Relaxed crystal structures

Fe4O5 (P1), relaxed in r2SCAN+U:
{"group": "P1", "cell": {"a": 3.22, "b": 5.533, "c": 11.362, "alpha": 84.74, "beta": 82.12, "gamma": 89.47}, "sites": [["Fe", "1a", 0, 0, 0], ["Fe", "1a", 0.1158, 0.0093, 0.783], ["Fe", "1a", 0.2474, 0.7341, 0.5266], ["Fe", "1a", 0.3739, 0.1049, 0.2587], ["Fe", "1a", 0.5017, 0.4946, 0.0095], ["Fe", "1a", 0.6237, 0.5082, 0.7765], ["Fe", "1a", 0.7446, 0.2309, 0.5242], ["Fe", "1a", 0.878, 0.6091, 0.2569], ["O", "1a", 0.0471, 0.3169, 0.8853], ["O", "1a", 0.1715, 0.6955, 0.6976], ["O", "1a", 0.2693, 0.0802, 0.4773], ["O", "1a", 0.3531, 0.7584, 0.3039], ["O", "1a", 0.4559, 0.149, 0.0855], ["O", "1a", 0.5622, 0.8415, 0.895], ["O", "1a", 0.6576, 0.173, 0.6904], ["O", "1a", 0.768, 0.5659, 0.4898], ["O", "1a", 0.8547, 0.2748, 0.2931], ["O", "1a", 0.9607, 0.6638, 0.0893]]}

Ba4Fe4O9 (Fmmm), relaxed in r2SCAN+U:
{"group": "Fmmm", "cell": {"a": 8.271, "b": 8.006, "c": 15.866}, "sites": [["Ba", "16m", 0, 0.2493, 0.1345], ["Fe", "8g", 0.2263, 0, 0], ["Fe", "8d", 0.25, 0, 0.25], ["O", "4a", 0, 0, 0], ["O", "16n", 0.2776, 0, 0.1134], ["O", "8i", 0, 0, 0.2427], ["O", "8f", 0.25, 0.25, 0.25]]}

Ba3Fe3O7 (P4/mmm), relaxed in r2SCAN+U:
{"group": "P4/mmm", "cell": {"a": 3.943, "c": 13.47}, "sites": [["Fe", "1a", 0, 0, 0], ["O", "2g", 0, 0, 0.1319], ["Fe", "2g", 0, 0, 0.3579], ["O", "4i", 0, 0.5, 0.3359], ["O", "1b", 0, 0, 0.5], ["Ba", "2h", 0.5, 0.5, 0.2028], ["Ba", "1d", 0.5, 0.5, 0.5]]}

Ba4Fe4O9 (Pmmm), relaxed in r2SCAN+U:
{"group": "Pmmm", "cell": {"a": 8.054, "b": 3.992, "c": 8.058}, "sites": [["Fe", "1a", 0, 0, 0], ["Fe", "1b", 0.5, 0, 0], ["Fe", "1c", 0, 0, 0.5], ["Fe", "1d", 0.5, 0, 0.5], ["Ba", "4x", 0.2426, 0.5, 0.2675], ["O", "1e", 0, 0.5, 0], ["O", "2q", 0, 0, 0.2334], ["O", "2s", 0.5, 0, 0.2231], ["O", "2j", 0.2503, 0, 0.5], ["O", "1g", 0, 0.5, 0.5], ["O", "1h", 0.5, 0.5, 0.5]]}

Ba4Fe4O9 (Cmmm), relaxed in r2SCAN+U:
{"group": "Cmmm", "cell": {"a": 16.173, "b": 8.088, "c": 3.957}, "sites": [["Fe", "2a", 0, 0, 0], ["Fe", "2b", 0.5, 0, 0], ["Fe", "4g", 0.2591, 0, 0], ["Ba", "8q", 0.1276, 0.262, 0.5], ["O", "4g", 0.3765, 0, 0], ["O", "4e", 0.25, 0.25, 0], ["O", "4h", 0.2345, 0, 0.5], ["O", "2c", 0.5, 0, 0.5], ["O", "4i", 0, 0.2241, 0]]}

Ba4Fe4O9 (P2/m), relaxed in r2SCAN+U:
{"group": "P2/m", "cell": {"a": 5.854, "b": 3.831, "c": 11.857, "beta": 95.55}, "sites": [["Fe", "1a", 0, 0, 0], ["Fe", "1c", 0, 0, 0.5], ["Fe", "2m", 0.4585, 0, 0.2712], ["Ba", "2n", -0.0492, 0.5, 0.2594], ["Ba", "1e", 0.5, 0.5, 0], ["Ba", "1h", 0.5, 0.5, 0.5], ["O", "2m", 0.7832, 0, 0.0988], ["O", "2m", 0.7229, 0, 0.3732], ["O", "2m", 0.2273, 0, 0.3701], ["O", "2n", 0.4405, 0.5, 0.2253], ["O", "1f", 0, 0.5, 0.5]]}

BaFeO2 (I4/mmm), relaxed in r2SCAN+U:
{"group": "I4/mmm", "cell": {"a": 7.941, "c": 8.113}, "sites": [["Fe", "2a", 0, 0, 0], ["Fe", "2b", 0, 0, 0.5], ["Fe", "4c", 0, 0.5, 0], ["Ba", "8f", 0.25, 0.25, 0.25], ["O", "4e", 0, 0, 0.2785], ["O", "8i", 0.2528, 0, 0], ["O", "4d", 0, 0.5, 0.25]]}

Ba4Fe4O9 (Cmm2), relaxed in r2SCAN+U:
{"group": "Cmm2", "cell": {"a": 8.001, "b": 7.978, "c": 8.245}, "sites": [["Fe", "2a", 0, 0, 0.01], ["Fe", "2b", 0, 0.5, -0.0171], ["Fe", "2a", 0, 0, 0.4652], ["Fe", "2b", 0, 0.5, 0.5061], ["Ba", "4c", 0.25, 0.25, 0.2566], ["Ba", "4c", 0.25, 0.25, 0.7235], ["O", "2a", 0, 0, 0.2366], ["O", "2b", 0, 0.5, 0.2134], ["O", "2b", 0, 0.5, 0.7498], ["O", "4d", 0.2252, 0, 0.96], ["O", "4d", 0.2466, 0, 0.4958], ["O", "4e", 0, 0.2449, 0.5028]]}

BaFeO2 (Fmm2), relaxed in r2SCAN+U:
{"group": "Fmm2", "cell": {"a": 7.659, "b": 11.901, "c": 11.758}, "sites": [["Fe", "4a", 0, 0, 0], ["Fe", "4a", 0, 0, 0.5031], ["Fe", "8c", 0, 0.2552, 0.2275], ["Ba", "8d", 0.2627, 0, 0.2394], ["Ba", "8b", 0.25, 0.25, -0.0058], ["O", "8c", 0, 0.3668, 0.1128], ["O", "8c", 0, 0.1218, 0.1474], ["O", "8c", 0, 0.3335, 0.3616], ["O", "8d", 0.2556, 0, 0.9694]]}

Ba4Fe4O9 (Fmmm), relaxed in r2SCAN:
{"group": "Fmmm", "cell": {"a": 8.222, "b": 8.011, "c": 15.79}, "sites": [["Ba", "16m", 0, 0.2499, 0.1338], ["Fe", "8g", 0.2254, 0, 0], ["Fe", "8d", 0.25, 0, 0.25], ["O", "4a", 0, 0, 0], ["O", "16n", 0.2749, 0, 0.1124], ["O", "8i", 0, 0, 0.2432], ["O", "8f", 0.25, 0.25, 0.25]]}
